Relaxed structures: Pnnm CaBr2(100) on C2/m BiSe2(10-1)

2 cells of CaBr2(100) on 1 of BiSe2(10-1), with [001] along [010]; the film is strained by −2.5% and −3.9% in the plane and +3.2% along its normal. The learned potential PET-MAD placed the film on the substrate, for up to three pairs of terminations. DFT then relaxed up to 6 Å on each side of the interface, with the rest of the substrate held and the rest of the film rigid, and the same atoms of each slab alone.

The interface (16 Bi, 24 Br, 12 Ca and 32 Se atoms), relaxed in r2SCAN+rVV10:
84
Lattice="4.1622 0 0 0 13.4542 0 0 0 57.6" pbc="T T F"
Se 4.155 5.609 6.547
Bi 0.011 1.251 6.929
Se 4.151 12.259 7.56
Bi 2.064 6.585 8.107
Se 4.159 8.804 8.077
Se 2.091 1.563 8.788
Se 2.083 3.751 9.651
Se 0.003 9.661 10.286
Bi 2.079 11.797 10.353
Se 0.001 6.314 10.817
Se 0.001 0.224 11.374
Bi 0 3.767 11.753
Bi 2.081 7.381 12.622
Se 2.081 10.905 13.001
Se 2.081 4.823 13.573
Bi 0 12.743 13.931
Se 2.081 1.449 14.044
Se 0 7.417 14.711
Se 0 9.574 15.668
Se 2.081 2.087 16.335
Bi 0 4.247 16.448
Se 2.081 12.167 16.806
Se 2.081 6.086 17.378
Bi 2.081 9.61 17.758
Bi 0 13.224 18.626
Se 0 3.294 19.005
Se 0 10.666 19.578
Bi 2.081 5.132 19.935
Se 0 7.292 20.049
Se 2.081 13.26 20.716
Se 2.081 1.963 21.672
Se 0 7.931 22.34
Bi 2.081 10.09 22.453
Se 0 4.556 22.811
Se 0 11.929 23.383
Bi 0 1.998 23.762
Bi 2.104 5.652 24.557
Se 2.096 9.186 25.011
Se 2.095 3.094 25.575
Bi 0.003 11.068 25.984
Se 2.083 13.177 26.07
Se 4.159 5.673 26.604
Se 0.016 7.896 27.436
Se 1.833 0.382 28.322
Bi 3.711 2.629 28.419
Bi 2.101 7.73 29.332
Se 2.06 10.327 29.314
Se 1.796 4.228 29.563
Br 3.976 1.35 31.07
Br 4.142 7.803 31.64
Ca 1.905 3.065 32.217
Ca 2.043 9.882 32.223
Br 4.118 11.421 33.422
Br 3.994 4.514 33.597
Br 1.984 1.142 34.364
Br 2.009 8.075 34.547
Ca 4.082 6.528 35.747
Ca 4.071 13.241 35.761
Br 1.996 5.44 37.387
Br 1.996 12.167 37.387
Br 4.076 2.073 37.532
Br 4.076 8.8 37.532
Ca 1.996 3.147 39.161
Ca 1.996 9.874 39.161
Br 4.078 4.216 40.795
Br 4.078 10.943 40.795
Br 1.997 0.854 40.929
Br 1.997 7.581 40.929
Ca 4.077 6.513 42.563
Ca 4.077 13.24 42.563
Br 1.996 5.44 44.193
Br 1.996 12.167 44.193
Br 4.076 2.073 44.339
Br 4.076 8.8 44.339
Ca 1.995 3.137 45.984
Ca 1.995 9.864 45.984
Br 1.995 0.662 47.446
Br 1.995 7.39 47.446
Br 4.075 3.968 47.806
Br 4.075 10.695 47.806
Ca 4.076 6.491 49.244
Ca 4.076 13.218 49.244
Br 1.995 6.159 51.052
Br 1.995 12.886 51.052

The strained slab of Pnnm CaBr2(100) alone (24 Br and 12 Ca atoms), relaxed in r2SCAN+rVV10:
36
Lattice="4.1622 0 0 0 13.4542 0 0 0 33.6" pbc="T T F"
Br 4.078 2.775 6.616
Br 4.085 9.495 6.617
Ca 1.998 3.128 8.421
Ca 2.006 9.852 8.421
Br 1.997 0.599 9.847
Br 1.996 7.324 9.847
Br 4.078 4.023 10.22
Br 4.078 10.75 10.221
Ca 4.077 6.502 11.674
Ca 4.077 13.231 11.673
Br 1.998 5.442 13.319
Br 1.998 12.169 13.319
Br 4.079 2.075 13.464
Br 4.079 8.802 13.464
Ca 1.999 3.149 15.093
Ca 1.999 9.876 15.093
Br 4.08 4.219 16.727
Br 4.08 10.946 16.727
Br 1.999 0.856 16.861
Br 1.999 7.583 16.861
Ca 4.079 6.516 18.495
Ca 4.079 13.243 18.495
Br 1.998 5.442 20.125
Br 1.998 12.169 20.125
Br 4.079 2.075 20.271
Br 4.079 8.802 20.271
Ca 1.998 3.139 21.916
Ca 1.998 9.867 21.916
Br 1.998 0.665 23.378
Br 1.998 7.392 23.378
Br 4.077 3.971 23.738
Br 4.077 10.698 23.738
Ca 4.078 6.494 25.176
Ca 4.078 13.221 25.176
Br 1.997 6.162 26.984
Br 1.997 12.889 26.984
